Relaxed structures: Ta10Nb

The outermost plane of Ta on both faces of a (001) film of Ta10Nb was replaced by Ti, V or W. The film has 11 atoms in its cell. They relaxed, at the in-plane lattice that an earlier step gave it.

A (001) film of Ta10Nb, about 7 Å thick ({510} on the underlying cubic axes), relaxed in PBEsol:
11
Lattice="3.2866 0 0 -1.6433 8.3247 0 0 0 19.4973" pbc="T T F"
Ta 1.643 5.674 6.737
Ta 1.643 2.576 7.334
Ta 0 7.619 7.733
Ta 0 4.489 8.507
Ta 0 1.273 9.086
Nb 1.643 6.402 9.749
Ta 1.643 3.207 10.411
Ta 0 8.315 10.991
Ta 0 5.185 11.764
Ta 0 1.904 12.163
Ta 1.643 7.131 12.76

A (001) film of Ta10Nb, about 7 Å thick ({510} on the underlying cubic axes), relaxed in r2SCAN:
11
Lattice="3.2866 0 0 -1.6433 8.3247 0 0 0 19.4973" pbc="T T F"
Ta 1.643 5.66 6.699
Ta 1.643 2.572 7.288
Ta 0 7.636 7.697
Ta 0 4.491 8.494
Ta 0 1.274 9.077
Nb 1.643 6.402 9.749
Ta 1.643 3.206 10.42
Ta 0 8.313 11.003
Ta 0 5.168 11.8
Ta 0 1.908 12.209
Ta 1.643 7.144 12.798

A (001) film of Ta10Nb, about 7 Å thick ({510} on the underlying cubic axes), with Ti for the outermost Ta, relaxed in PBEsol:
11
Lattice="3.2866 0 0 -1.6433 8.3247 0 0 0 19.0223" pbc="T T F"
Ti 1.643 5.672 6.441
Ta 1.643 2.57 7.117
Ta 0 7.603 7.56
Ta 0 4.501 8.248
Ta 0 1.271 8.869
Nb 1.643 6.402 9.511
Ta 1.643 3.209 10.154
Ta 0 8.304 10.774
Ta 0 5.202 11.462
Ta 0 1.91 11.905
Ti 1.643 7.133 12.581

A (001) film of Ta10Nb, about 7 Å thick ({510} on the underlying cubic axes), with Ti for the outermost Ta, relaxed in r2SCAN:
11
Lattice="3.2866 0 0 -1.6433 8.3247 0 0 0 19.0223" pbc="T T F"
Ti 1.643 5.662 6.391
Ta 1.643 2.549 7.078
Ta 0 7.627 7.52
Ta 0 4.498 8.227
Ta 0 1.269 8.868
Nb 1.643 6.402 9.511
Ta 1.643 3.211 10.154
Ta 0 8.306 10.795
Ta 0 5.178 11.503
Ta 0 1.93 11.944
Ti 1.643 7.143 12.631

A (001) film of Ta10Nb, about 7 Å thick ({510} on the underlying cubic axes), with V for the outermost Ta, relaxed in PBEsol:
11
Lattice="3.2866 0 0 -1.6433 8.3247 0 0 0 19.0223" pbc="T T F"
V 1.643 5.71 6.634
Ta 1.643 2.538 7.125
Ta 0 7.549 7.521
Ta 0 4.498 8.22
Ta 0 1.261 8.869
Nb 1.643 6.402 9.511
Ta 1.643 3.219 10.153
Ta 0 8.306 10.802
Ta 0 5.256 11.501
Ta 0 1.942 11.897
V 1.643 7.095 12.388

A (001) film of Ta10Nb, about 7 Å thick ({510} on the underlying cubic axes), with V for the outermost Ta, relaxed in r2SCAN:
11
Lattice="3.2866 0 0 -1.6433 8.3247 0 0 0 19.0223" pbc="T T F"
V 1.643 5.699 6.593
Ta 1.643 2.513 7.083
Ta 0 7.563 7.488
Ta 0 4.5 8.19
Ta 0 1.259 8.869
Nb 1.643 6.402 9.511
Ta 1.643 3.221 10.153
Ta 0 8.305 10.832
Ta 0 5.241 11.534
Ta 0 1.967 11.94
V 1.643 7.106 12.429

A (001) film of Ta10Nb, about 7 Å thick ({510} on the underlying cubic axes), with W for the outermost Ta, relaxed in PBEsol:
11
Lattice="3.2866 0 0 -1.6433 8.3247 0 0 0 19.0223" pbc="T T F"
W 1.643 5.76 6.629
Ta 1.643 2.556 7.12
Ta 0 7.612 7.454
Ta 0 4.504 8.256
Ta 0 1.272 8.846
Nb 1.643 6.402 9.511
Ta 1.643 3.208 10.176
Ta 0 8.3 10.767
Ta 0 5.192 11.568
Ta 0 1.924 11.902
W 1.643 7.044 12.393

A (001) film of Ta10Nb, about 7 Å thick ({510} on the underlying cubic axes), with W for the outermost Ta, relaxed in r2SCAN:
11
Lattice="3.2866 0 0 -1.6433 8.3247 0 0 0 19.0223" pbc="T T F"
W 1.643 5.729 6.586
Ta 1.643 2.517 7.083
Ta 0 7.597 7.428
Ta 0 4.494 8.227
Ta 0 1.264 8.847
Nb 1.643 6.402 9.511
Ta 1.643 3.215 10.175
Ta 0 8.31 10.796
Ta 0 5.208 11.594
Ta 0 1.963 11.939
W 1.643 7.075 12.436
